Relaxed structures: R-3c AlF3(10-14) on Ia-3 Sc2O3(110)

2 cells of AlF3(10-14) on 1 of Sc2O3(110), with [12-3-1] along [1-1-1]; the film is strained by +2.6% and +0.5% in the plane and −1.0% along its normal. The learned potential PET-MAD placed the film on the substrate, for up to three pairs of terminations. DFT then relaxed up to 6 Å on each side of the interface, with the rest of the substrate held and the rest of the film rigid, and the same atoms of each slab alone.

The interface (32 Al, 96 F, 72 O and 48 Sc atoms), relaxed in r2SCAN+rVV10:
248
Lattice="8.5228 0 0 -2.8409 8.0354 0 0 0 53.76" pbc="T T F"
O 0.885 1.275 6.915
O 0.315 6.831 6.91
O 5.252 0.991 7
Sc 4.626 2.942 7.032
O 3.568 4.7 7.073
Sc 7.327 1.28 7.216
O 6.525 3.292 7.228
Sc 1.642 5.369 7.193
O 4.826 7.355 7.272
Sc -1.615 7.319 7.36
Sc 4.08 0.155 8.414
O 0.819 4.048 8.396
O 3.53 2.274 8.554
Sc 1.431 2.044 8.719
O 6.374 5.714 8.704
Sc 4.32 6.022 8.654
O 2.201 6.366 8.822
Sc -1.215 3.912 9.015
O 2.016 0.049 9.074
O -0.637 1.825 9.084
O 4.854 0.717 10.316
Sc 1.647 4.875 10.286
O 4.861 7.302 10.333
O 3.778 4.79 10.403
Sc 4.061 2.735 10.529
Sc -1.639 6.75 10.504
O 6.09 3.157 10.586
O 1.902 2.85 10.662
O -0.4 5.02 10.662
Sc 6.887 1.134 10.754
O -0.671 7.935 11.898
O 1.902 5.987 11.972
Sc 4.059 6.17 11.972
O -0.413 2.155 12.147
Sc 4.261 0 12.22
Sc -1.421 4.018 12.22
O 6.095 5.88 12.294
O 6.353 0.101 12.542
Sc 1.623 1.865 12.469
O 3.78 2.048 12.469
Sc -1.218 6.888 13.712
O 6.095 3.023 13.796
O 3.78 5.217 13.802
O -0.413 4.885 13.87
Sc 7.305 1.291 13.96
O 1.902 3.248 14.05
Sc 1.623 5.309 13.96
O 0.818 0.727 14.124
O 0.818 7.311 14.118
Sc 4.059 3.157 14.208
O 3.659 8.032 15.378
Sc 6.9 4.161 15.451
O -2.17 6.255 15.451
O 3.512 1.679 15.626
Sc 1.421 2.009 15.7
Sc 4.261 6.027 15.7
O -0.671 2.338 15.774
O 2.17 5.798 15.948
Sc 1.623 7.892 15.948
O 4.864 4.021 16.022
Sc 7.305 0.861 17.191
O 0.939 0.77 17.349
O 2.023 3.291 17.276
O -0.818 4.742 17.281
Sc 4.059 2.727 17.439
Sc -1.623 6.744 17.439
O 0.413 7.168 17.529
O 5.269 0.995 17.603
O 4.743 6.836 17.598
Sc 1.218 5.165 17.688
O 7.584 1.969 18.931
Sc 1.218 2.152 18.931
O 5.01 3.917 18.857
O 2.428 6.173 19.105
Sc 4.261 0 19.179
Sc -1.421 4.018 19.179
O 3.254 1.862 19.253
Sc 4.464 5.883 19.427
O -1.902 6.066 19.427
O 0.671 4.119 19.501
Sc 4.464 2.87 20.671
O 5.269 0.867 20.829
O 0.939 1.2 20.761
O 0.413 7.04 20.755
Sc 7.305 1.291 20.919
Sc 1.623 5.309 20.919
O 4.743 7.266 21.009
O 6.5 3.294 21.077
O 3.659 4.745 21.082
Sc -1.623 7.174 21.167
Sc 4.051 0.145 22.407
O 3.527 2.24 22.414
O 0.831 4.04 22.357
Sc 1.428 2.018 22.615
O 6.362 5.697 22.576
Sc 4.275 6.012 22.673
O 2.161 6.356 22.779
O 2.009 0.011 22.9
O 7.867 1.781 22.857
Sc -1.196 3.886 22.865
O 4.87 0.727 24.242
Sc 1.639 4.898 24.224
O 3.766 4.835 24.348
O 4.91 7.243 24.284
Sc 4.041 2.734 24.403
O 6.053 3.176 24.411
Sc -1.562 6.78 24.415
O 1.939 2.872 24.5
Sc 6.935 1.121 24.595
O -0.437 5.008 24.566
O 2.324 0.063 25.472
O -0.416 2.19 25.779
Sc 7.005 3.97 25.988
Sc 4.193 6.191 25.969
Sc 1.404 8.005 26.072
Sc 1.551 1.813 26.177
O 1.987 5.86 26.251
O 6.464 0.139 26.362
O 3.705 1.996 26.396
O 6.296 6.026 26.368
F 4.629 4.287 26.958
F 0.105 4.145 27.112
F 1.013 0.457 27.547
F 2.318 3.585 27.777
F 5.791 2.312 27.921
Al 4.03 2.869 27.942
Al 1.28 5.143 27.879
F -0.03 6.425 27.924
F 4.794 0.026 28.01
Al -1.845 6.801 28.032
Al 6.561 0.627 28.127
F 4.817 7.12 28.203
F 7.89 1.72 28.927
F 3.289 1.579 29.015
F 6.346 5.32 28.994
F 2.398 5.843 29.039
F 4.368 3.819 29.434
F 0.448 4.163 29.441
F -1.345 7.619 29.638
F 6.197 0.207 29.827
Al -0.179 2.752 30.424
Al 2.631 0.702 30.499
F 1.434 2.03 30.477
F 6.666 3.354 30.463
Al 5.522 4.727 30.515
F 1.014 7.416 30.479
F 4.37 6.094 30.579
Al 2.691 6.765 30.602
F 7.792 1.344 31.501
F 3.78 1.693 31.5
F 2.129 5.335 31.509
F -1.854 5.685 31.514
F 0.21 3.705 31.938
F 1.901 0.041 32.014
F 4.729 4.026 31.965
F 2.995 7.657 32.105
Al 7.03 0.638 32.989
F 5.88 2.022 32.997
Al 4.187 2.649 32.992
F 2.495 3.269 32.988
Al 1.349 4.656 32.989
F 0.198 6.04 32.997
Al -1.495 6.666 32.992
F 5.336 7.287 32.988
F 3.659 1.226 33.977
F -0.328 1.603 33.984
F 6.5 5.244 33.977
F 2.513 5.62 33.984
F 4.555 3.614 34.47
F 0.569 3.983 34.463
F -1.127 7.631 34.47
F 3.41 8 34.463
Al 2.886 0.555 35.458
F 1.735 1.939 35.467
Al 0.043 2.566 35.461
F 6.874 3.187 35.457
Al 5.727 4.573 35.458
F 4.576 5.957 35.467
Al 2.884 6.583 35.461
F 1.192 7.204 35.457
F 8.037 1.143 36.446
F 2.356 5.161 36.446
F 4.05 1.52 36.453
F -1.632 5.537 36.453
F 0.411 3.531 36.939
F 4.948 3.9 36.932
F 3.252 7.549 36.939
F -0.734 7.918 36.932
Al 7.264 0.473 37.927
F 6.114 1.856 37.936
Al 4.421 2.483 37.93
F 2.729 3.104 37.926
Al 1.583 4.49 37.927
F 0.432 5.874 37.936
Al -1.261 6.501 37.93
F 5.57 7.121 37.926
F 3.893 1.061 38.916
F -0.094 1.437 38.922
F -1.789 5.078 38.916
F 2.747 5.455 38.922
F 4.789 3.448 39.408
F 0.803 3.817 39.401
F -0.893 7.466 39.408
F 3.644 7.835 39.401
Al 3.12 0.39 40.396
F 1.969 1.774 40.405
Al 0.277 2.4 40.399
F 7.108 3.021 40.395
Al 5.961 4.408 40.396
F 4.81 5.791 40.405
Al 3.118 6.418 40.399
F 1.426 7.039 40.395
F -0.259 0.98 41.389
F 4.286 1.363 41.39
F 2.582 4.998 41.389
F -1.396 5.38 41.39
F 0.638 3.338 41.902
F 5.194 3.758 41.904
F 3.479 7.356 41.902
F -0.488 7.776 41.904
F 6.343 1.699 42.848
F 2.963 2.945 42.84
F 0.661 5.716 42.848
F 5.804 6.962 42.84
Al 7.478 0.301 42.873
Al 4.657 2.34 42.871
Al 1.796 4.319 42.873
Al -1.025 6.357 42.871
F 4.197 0.942 43.881
F 0.126 1.211 43.863
F -1.484 4.96 43.881
F 2.967 5.229 43.863
F 4.997 3.254 44.409
F 1.056 3.701 44.419
F -0.685 7.271 44.409
F 3.897 7.718 44.419
F 2.193 1.632 45.138
F 7.341 2.884 45.139
F 5.034 5.65 45.138
F 1.659 6.902 45.139
Al 3.342 0.249 45.278
Al 0.492 2.23 45.271
Al 6.183 4.267 45.278
Al 3.333 6.247 45.271
F 0.283 1.637 46.792
F 3.124 5.655 46.792
F 3.732 0.546 46.851
F 6.573 4.564 46.851

The strained slab of R-3c AlF3(10-14) alone (32 Al and 96 F atoms), relaxed in r2SCAN+rVV10:
128
Lattice="8.5228 0 0 -2.8409 8.0354 0 0 0 33.6" pbc="T T F"
F 4.152 3.239 6.673
F 0.682 4.42 6.721
F 6.186 0.297 6.811
F -1.457 7.511 6.767
Al 3.993 2.794 8.238
Al 1.137 4.8 8.248
Al 6.79 0.76 8.264
Al -1.678 6.858 8.254
F 5.686 2.185 8.38
F 2.313 3.442 8.392
F -0.009 6.195 8.374
F 5.138 7.447 8.373
F 3.43 1.34 9.107
F -0.52 1.792 9.095
F 6.272 5.383 9.097
F 2.324 5.831 9.1
F 4.37 3.841 9.622
F 0.287 4.109 9.64
F 5.974 0.111 9.689
F -1.332 7.854 9.669
Al -0.183 2.707 10.636
Al 5.524 4.748 10.635
Al 2.681 0.731 10.653
F 1.512 2.102 10.673
F 6.66 3.355 10.66
F 4.349 6.113 10.674
Al 2.657 6.727 10.651
F 0.973 7.369 10.678
F 7.8 1.292 11.611
F 3.837 1.716 11.613
F 2.124 5.306 11.615
F -1.844 5.725 11.615
F 1.895 0.053 12.137
F 0.199 3.684 12.117
F 4.733 4.061 12.118
F 3.035 7.689 12.137
Al 7.037 0.639 13.114
F 5.887 2.023 13.123
Al 4.194 2.65 13.117
F 2.502 3.27 13.113
Al 1.355 4.657 13.114
F 0.205 6.041 13.123
Al -1.488 6.667 13.117
F 5.343 7.288 13.113
F 3.666 1.227 14.102
F -0.321 1.604 14.109
F 6.507 5.245 14.102
F 2.52 5.621 14.109
F 4.562 3.615 14.595
F 0.576 3.984 14.588
F -1.12 7.633 14.595
F 3.417 8.001 14.588
Al 2.893 0.557 15.583
F 1.742 1.94 15.592
Al 0.05 2.567 15.586
F 6.881 3.188 15.582
Al 5.734 4.574 15.583
F 4.583 5.958 15.592
Al 2.891 6.585 15.586
F 1.199 7.205 15.582
F 8.044 1.144 16.572
F 4.057 1.521 16.578
F 2.363 5.162 16.572
F -1.625 5.539 16.578
F 0.418 3.532 17.064
F 4.955 3.901 17.057
F 3.259 7.55 17.064
F -0.727 7.919 17.057
Al 7.271 0.474 18.052
F 6.121 1.857 18.061
Al 4.428 2.484 18.055
F 2.736 3.105 18.051
Al 1.589 4.492 18.052
F 0.439 5.875 18.061
Al -1.254 6.502 18.055
F 5.577 7.122 18.051
F 3.9 1.062 19.041
F -0.087 1.438 19.047
F -1.782 5.079 19.041
F 2.754 5.456 19.047
F 4.796 3.449 19.533
F 0.81 3.818 19.526
F -0.886 7.467 19.533
F 3.651 7.836 19.526
Al 3.127 0.391 20.521
F 1.976 1.775 20.53
Al 0.284 2.401 20.524
F 7.115 3.022 20.52
Al 5.968 4.409 20.521
F 4.817 5.792 20.53
Al 3.125 6.419 20.524
F 1.433 7.04 20.52
F -0.252 0.981 21.514
F 4.293 1.364 21.515
F 2.589 4.999 21.514
F -1.389 5.381 21.515
F 0.645 3.339 22.027
F 5.201 3.759 22.029
F 3.486 7.357 22.027
F -0.481 7.777 22.029
Al 7.485 0.302 22.998
F 6.35 1.7 22.973
Al 4.664 2.341 22.996
F 2.97 2.946 22.965
Al 1.803 4.32 22.998
F 0.668 5.718 22.973
Al -1.018 6.358 22.996
F 5.811 6.963 22.965
F 4.204 0.943 24.006
F 0.133 1.212 23.988
F -1.478 4.961 24.006
F 2.974 5.23 23.988
F 5.004 3.255 24.534
F 1.062 3.702 24.544
F -0.678 7.272 24.534
F 3.903 7.72 24.544
F 2.2 1.633 25.264
F 7.348 2.885 25.264
F 5.041 5.651 25.264
F 1.666 6.903 25.264
Al 3.349 0.25 25.403
Al 0.499 2.231 25.396
Al 6.19 4.268 25.403
Al 3.34 6.248 25.396
F 0.29 1.638 26.918
F 3.13 5.656 26.918
F 3.739 0.547 26.976
F 6.58 4.565 26.976

The interface (32 Al, 96 F, 72 O and 48 Sc atoms), relaxed in r2SCAN+rVV10:
248
Lattice="8.5228 0 0 -2.8409 8.0354 0 0 0 53.76" pbc="T T F"
O 5.066 3.939 6.814
O 7.678 1.97 6.895
O 3.161 1.71 7.047
O 2.603 6.439 7.029
Sc 1.154 2.233 7.068
Sc 7.046 3.997 7.237
Sc 1.405 8.003 7.25
O 0.702 4.106 7.376
Sc 4.493 5.791 7.403
O -1.932 6.009 7.397
Sc 4.391 2.844 8.408
O 0.416 7.025 8.643
O 5.226 0.878 8.701
O 0.933 1.186 8.723
Sc 1.641 5.304 8.717
Sc 7.297 1.265 8.8
O 3.645 4.728 8.947
O 6.461 3.25 9.004
O 4.749 7.262 8.961
Sc -1.66 7.117 9.05
O 0.826 4.019 10.207
Sc 4.036 0.143 10.344
O 3.503 2.229 10.281
O 6.346 5.679 10.491
Sc 1.421 2.01 10.582
Sc 4.25 6.023 10.566
O 2.167 6.352 10.606
O 7.85 1.783 10.806
Sc -1.213 3.865 10.805
O -0.802 8.019 10.876
Sc 1.623 4.879 12.028
O 4.864 0.724 12.118
O 4.864 7.308 12.113
O 3.78 4.787 12.187
Sc 4.059 2.727 12.276
Sc -1.623 6.744 12.276
O 1.902 2.818 12.435
O 6.095 3.15 12.367
O -0.413 5.013 12.44
Sc 6.9 1.148 12.525
O -0.671 7.935 13.694
O 1.902 5.987 13.768
Sc 4.059 6.17 13.768
O -0.413 2.155 13.943
Sc 4.261 0 14.016
Sc -1.421 4.018 14.016
O 6.095 5.88 14.09
O 6.353 0.101 14.338
Sc 1.623 1.865 14.265
O 3.78 2.048 14.265
Sc -1.218 6.888 15.508
O 6.095 3.023 15.592
O 3.78 5.217 15.597
O -0.413 4.885 15.666
Sc 7.305 1.291 15.756
O 1.902 3.248 15.846
Sc 1.623 5.309 15.756
O 0.818 0.727 15.92
O 0.818 7.311 15.914
Sc 4.059 3.157 16.004
Sc 6.9 4.161 17.247
O -2.17 6.255 17.247
O 3.659 8.032 17.174
O 3.512 1.679 17.422
Sc 1.421 2.009 17.496
Sc 4.261 6.027 17.496
O -0.671 2.338 17.569
O 2.17 5.798 17.744
Sc 1.623 7.892 17.744
O 4.864 4.021 17.818
Sc 7.305 0.861 18.987
O 0.939 0.77 19.145
O 2.023 3.291 19.072
O -0.818 4.742 19.077
Sc 4.059 2.727 19.235
Sc -1.623 6.744 19.235
O 0.413 7.168 19.325
O 5.269 0.995 19.399
O 4.743 6.836 19.394
Sc 1.218 5.165 19.484
O 7.584 1.969 20.727
Sc 1.218 2.152 20.727
O 5.01 3.917 20.653
O 2.428 6.173 20.901
Sc 4.261 0 20.975
O 3.254 1.862 21.049
Sc -1.421 4.018 20.975
Sc 4.464 5.883 21.223
O -1.902 6.066 21.224
O 0.671 4.119 21.297
O 0.937 1.191 22.544
Sc 4.459 2.871 22.461
O 5.261 0.866 22.641
O 0.402 7.063 22.557
Sc 7.301 1.266 22.671
Sc 1.627 5.305 22.722
O 6.526 3.285 22.821
O 3.634 4.741 22.847
O 4.728 7.264 22.774
Sc -1.648 7.195 22.913
O 3.44 2.161 24.13
Sc 4.027 0.13 24.204
O 0.843 4.034 24.217
O 6.326 5.724 24.322
Sc 1.398 2 24.503
Sc 4.18 6.022 24.494
O 2.115 6.416 24.513
Sc -1.244 3.897 24.617
O 7.871 1.658 24.658
O -0.821 8.002 24.812
O 5.949 3.033 25.715
O 3.529 4.68 25.763
Sc 4.03 2.803 26.011
Sc 1.595 4.918 26.004
Sc -1.662 6.702 26.037
O 4.767 7.066 26.22
O 4.832 0.812 26.319
Sc 6.825 1.264 26.304
O 1.805 2.591 26.409
O -0.528 5.043 26.415
F 1.535 6.601 27.33
F -0.899 2.657 27.514
F -2.057 7.586 27.774
F 3.652 3.258 27.917
F 5.928 5.166 27.884
Al 4.606 0.209 28.046
F 2.954 0.882 28.129
Al -0.83 4.391 28.104
Al 4.861 6.636 28.119
Al 2.039 2.49 28.238
F 1.004 4.058 28.236
F 3.629 7.995 28.165
F 5.255 1.763 29.047
F 3.622 5.574 29.001
F 0.746 1.583 29.139
F -0.438 5.87 29.102
F 7.102 3.619 29.606
F 1.508 7.509 29.637
F 5.388 7.146 29.762
F 2.537 3.066 29.881
F 4.831 3.914 30.527
Al 0.346 0.574 30.626
F 7.2 1.236 30.582
Al 5.982 2.542 30.551
Al 3.184 4.58 30.604
F 1.518 5.227 30.611
Al 0.325 6.565 30.614
F -0.829 7.94 30.586
F 4.861 1.585 31.584
F 0.874 1.974 31.62
F -0.826 5.608 31.595
F 3.742 5.989 31.577
F 6.765 3.262 32.049
F 1.106 7.256 32.089
F 5.652 7.667 32.126
F 2.827 3.681 32.161
F 6.175 0.016 33.093
Al 4.487 0.639 33.084
F 2.797 1.258 33.084
Al 1.648 2.647 33.087
F 0.493 4.034 33.093
Al -1.195 4.657 33.084
F 5.638 5.276 33.084
Al 4.489 6.665 33.087
F 0.483 1.675 34.073
F 5.008 2.059 34.079
F 3.324 5.692 34.073
F -0.674 6.076 34.079
F 2.435 3.316 34.565
F 6.953 3.698 34.559
F 5.276 7.333 34.565
F 1.271 7.716 34.559
F 1.796 0.099 35.562
Al 0.108 0.722 35.553
F 6.942 1.341 35.553
Al 5.793 2.729 35.556
F 4.637 4.116 35.562
Al 2.949 4.74 35.553
F 1.26 5.359 35.553
Al 0.111 6.747 35.556
F 4.627 1.757 36.542
F 0.63 2.141 36.548
F -1.054 5.775 36.542
F 3.47 6.159 36.548
F 6.58 3.398 37.034
F 2.574 3.781 37.028
F 0.898 7.416 37.034
F 5.415 7.799 37.028
F 5.941 0.181 38.031
Al 4.253 0.805 38.022
F 2.563 1.424 38.022
Al 1.414 2.812 38.025
F 0.259 4.199 38.031
Al -1.429 4.823 38.022
F 5.404 5.442 38.022
Al 4.255 6.83 38.025
F 0.249 1.84 39.011
F 4.774 2.224 39.017
F 3.09 5.858 39.011
F -0.908 6.242 39.017
F 2.201 3.481 39.503
F 6.719 3.864 39.497
F 5.042 7.499 39.503
F 1.037 7.881 39.497
F 1.562 0.264 40.5
Al -0.126 0.888 40.491
F 6.707 1.507 40.491
Al 5.558 2.895 40.494
F 4.403 4.282 40.5
Al 2.715 4.905 40.491
F 1.026 5.524 40.491
Al -0.123 6.913 40.494
F 4.398 1.917 41.484
F 0.403 2.311 41.486
F -1.284 5.934 41.484
F 3.244 6.329 41.486
F 6.322 3.548 41.998
F 2.358 3.966 42
F 0.64 7.566 41.998
F 5.199 7.983 42
F 5.716 0.345 42.943
F 2.335 1.591 42.935
F 0.034 4.363 42.943
F 5.176 5.609 42.935
Al 4.02 0.949 42.968
Al 1.2 2.987 42.966
Al -1.662 4.967 42.968
Al 4.041 7.004 42.966
F 0.036 2.088 43.976
F 4.488 2.357 43.958
F 2.877 6.105 43.976
F -1.194 6.374 43.958
F 3.684 0.045 44.514
F 1.949 3.612 44.505
F 6.525 4.063 44.514
F 4.79 7.63 44.505
F 1.355 0.428 45.234
F 6.501 1.681 45.234
F 4.196 4.445 45.234
F 0.819 5.699 45.234
Al -0.332 1.05 45.373
Al 5.326 3.041 45.366
Al 2.509 5.067 45.373
Al -0.356 7.059 45.366
F -0.182 1.517 46.947
F 4.837 2.646 46.888
F 2.659 5.534 46.947
F -0.845 6.664 46.888

The interface (32 Al, 96 F, 72 O and 48 Sc atoms), relaxed in r2SCAN+rVV10:
248
Lattice="8.5228 0 0 -2.8409 8.0354 0 0 0 53.76" pbc="T T F"
O 5.252 0.991 6.945
O 0.885 1.275 6.861
O 0.315 6.831 6.855
Sc 4.626 2.942 6.977
O 3.568 4.7 7.018
Sc 1.642 5.369 7.138
Sc 7.327 1.28 7.162
O 6.525 3.292 7.174
O 4.826 7.355 7.218
Sc -1.615 7.319 7.305
O 0.819 4.048 8.341
Sc 4.08 0.155 8.359
O 3.53 2.274 8.5
O 6.374 5.714 8.649
Sc 4.32 6.022 8.6
Sc 1.431 2.044 8.664
O 2.201 6.366 8.767
O 2.016 0.049 9.02
O -0.637 1.825 9.029
Sc -1.215 3.912 8.96
Sc 1.647 4.875 10.231
O 4.854 0.717 10.261
O 3.778 4.79 10.348
O 4.861 7.302 10.278
Sc -1.639 6.75 10.449
Sc 4.061 2.735 10.474
O 6.09 3.157 10.532
O 1.902 2.85 10.607
O -0.4 5.02 10.607
Sc 6.887 1.134 10.699
O -0.671 7.935 11.844
O 1.902 5.987 11.917
Sc 4.059 6.17 11.917
O -0.413 2.155 12.092
Sc 4.261 0 12.165
Sc -1.421 4.018 12.165
O 6.095 5.88 12.239
Sc 1.623 1.865 12.414
O 3.78 2.048 12.414
O 6.353 0.101 12.488
O 6.095 3.023 13.742
O 3.78 5.217 13.747
Sc -1.218 6.888 13.657
O -0.413 4.885 13.815
Sc 7.305 1.291 13.905
Sc 1.623 5.309 13.905
O 1.902 3.248 13.995
O 0.818 0.727 14.069
O 0.818 7.311 14.064
Sc 4.059 3.157 14.154
O 3.659 8.032 15.323
Sc 6.9 4.161 15.397
O -2.17 6.255 15.397
O 3.512 1.679 15.571
Sc 1.421 2.009 15.645
Sc 4.261 6.027 15.645
O -0.671 2.338 15.719
O 2.17 5.798 15.893
Sc 1.623 7.892 15.893
O 4.864 4.021 15.967
Sc 7.305 0.861 17.136
O 2.023 3.291 17.221
O -0.818 4.742 17.226
O 0.939 0.77 17.295
Sc 4.059 2.727 17.385
Sc -1.623 6.744 17.385
O 5.269 0.995 17.548
O 4.743 6.836 17.543
O 0.413 7.168 17.475
Sc 1.218 5.165 17.633
O 5.01 3.917 18.802
O 7.584 1.969 18.876
Sc 1.218 2.152 18.876
Sc 4.261 0 19.124
Sc -1.421 4.018 19.124
O 2.428 6.173 19.051
O 3.254 1.862 19.198
O 0.671 4.119 19.447
Sc 4.464 5.883 19.373
O -1.902 6.066 19.373
Sc 4.464 2.87 20.616
O 0.939 1.2 20.706
O 0.413 7.04 20.701
O 5.269 0.867 20.774
Sc 7.305 1.291 20.864
Sc 1.623 5.309 20.864
O 6.5 3.294 21.023
O 3.659 4.745 21.028
O 4.743 7.266 20.954
Sc -1.623 7.174 21.112
Sc 4.042 0.151 22.345
O 0.862 4.019 22.311
O 3.538 2.244 22.374
O 6.334 5.713 22.524
Sc 1.421 2.008 22.592
Sc 4.266 6.006 22.627
O 2.162 6.36 22.721
O 7.837 1.756 22.75
Sc -1.194 3.889 22.789
O 2.017 0.016 22.894
O 4.772 0.704 24.231
Sc 1.632 4.883 24.158
O 6.065 3.177 24.306
O 3.749 4.852 24.331
O 4.862 7.242 24.299
Sc 4.051 2.764 24.395
O -0.408 5.085 24.405
Sc -1.578 6.795 24.373
Sc 6.889 1.104 24.487
O 2.005 2.864 24.462
O -0.302 2.16 25.363
O 2.19 0.051 25.64
Sc 7.091 3.962 25.871
Sc 4.219 0.02 26.039
Sc 4.176 6.204 25.973
Sc 1.475 1.845 26.138
O 6.391 5.959 26.25
O 2.079 6.037 26.291
O 6.29 0.322 26.43
O 3.659 1.954 26.443
F 0.524 4.115 26.577
F 4.911 4.043 26.714
F 0.175 0.528 27.369
F 7.215 2.787 27.504
F 2.509 3.793 27.704
Al 1.29 5.131 27.782
F -0.04 6.354 27.79
Al 4.07 2.935 27.901
F 4.79 6.524 27.94
Al -1.921 6.789 27.873
Al 6.89 1.073 27.961
F 5.374 1.93 28.445
F 3.209 7.89 29.036
F 3.162 1.852 29.085
F 0.332 4.018 29.052
F -1.241 7.997 29.096
F 4.494 4.138 29.152
F 2.114 5.753 29.219
F -1.964 5.647 29.28
F 7.806 1.536 29.462
F 0.985 7.674 30.336
Al 2.515 0.863 30.421
Al 2.657 6.969 30.445
Al -0.224 2.959 30.455
F 6.607 3.52 30.46
Al 5.436 4.876 30.481
F 4.312 6.266 30.535
F 1.383 2.235 30.577
F 5.975 0.286 31.506
F 4.326 3.96 31.547
F 0.268 4.315 31.517
F -1.347 7.942 31.523
F 3.43 1.611 31.832
F 2.173 5.935 31.849
F -0.642 1.938 31.941
F 6.291 5.595 31.902
Al 6.78 0.951 32.963
F 5.633 2.338 32.962
Al 3.941 2.959 32.966
F 2.248 3.585 32.971
Al 1.098 4.969 32.963
F -0.049 6.356 32.962
Al -1.741 6.976 32.966
F 5.089 7.603 32.971
F 1.628 0.363 33.951
F -0.067 4.005 33.958
F 4.469 4.381 33.951
F 2.774 8.022 33.958
F 7.559 1.625 34.437
F 3.573 1.994 34.444
F 1.877 5.642 34.437
F -2.109 6.011 34.444
Al 2.401 1.034 35.432
F 1.254 2.421 35.431
Al -0.438 3.041 35.435
F 6.393 3.668 35.441
Al 5.242 5.052 35.432
F 4.095 6.438 35.431
Al 2.403 7.059 35.435
F 0.711 7.686 35.441
F 1.237 0.07 36.427
F 5.772 0.446 36.42
F 4.078 4.087 36.427
F 0.09 4.464 36.42
F 3.18 1.707 36.906
F 7.717 2.076 36.913
F 6.021 5.725 36.906
F 2.035 6.094 36.913
Al 6.545 1.117 37.901
F 5.399 2.503 37.9
Al 3.707 3.124 37.904
F 2.014 3.751 37.91
Al 0.864 5.135 37.901
F -0.283 6.521 37.9
Al -1.975 7.142 37.904
F 4.855 7.769 37.91
F 5.381 0.152 38.896
F 1.394 0.529 38.89
F -0.301 4.17 38.896
F 4.235 4.547 38.89
F 7.324 1.79 39.376
F 3.339 2.159 39.382
F 1.643 5.808 39.376
F 6.18 6.177 39.382
Al 2.167 1.2 40.37
F 1.02 2.586 40.37
Al -0.672 3.207 40.373
F 6.159 3.834 40.379
Al 5.008 5.217 40.37
F 3.861 6.604 40.37
Al 2.169 7.225 40.373
F 0.477 7.851 40.379
F 1.012 0.222 41.369
F 5.549 0.606 41.368
F 3.853 4.239 41.369
F -0.133 4.624 41.368
F 2.937 1.848 41.872
F 7.503 2.265 41.879
F 5.777 5.866 41.872
F 1.821 6.282 41.879
Al 6.337 1.292 42.849
F 5.165 2.663 42.817
Al 3.47 3.265 42.848
F 1.786 3.913 42.818
Al 0.655 5.31 42.849
F -0.517 6.681 42.817
Al -2.212 7.282 42.848
F 4.627 7.931 42.818
F 5.176 0.39 43.857
F 1.093 0.641 43.86
F -0.506 4.407 43.857
F 3.934 4.659 43.86
F 7.091 1.912 44.385
F 3.141 2.351 44.387
F 1.409 5.93 44.385
F 5.982 6.369 44.387
F 0.804 2.72 45.117
F 5.956 3.978 45.116
F 3.645 6.738 45.117
F 0.274 7.996 45.116
Al 1.953 1.334 45.252
Al -0.866 3.375 45.254
Al 4.794 5.351 45.252
Al 1.975 7.393 45.254
F 1.567 1.027 46.825
F -0.69 3.884 46.806
F 4.408 5.045 46.825
F 2.151 7.902 46.806
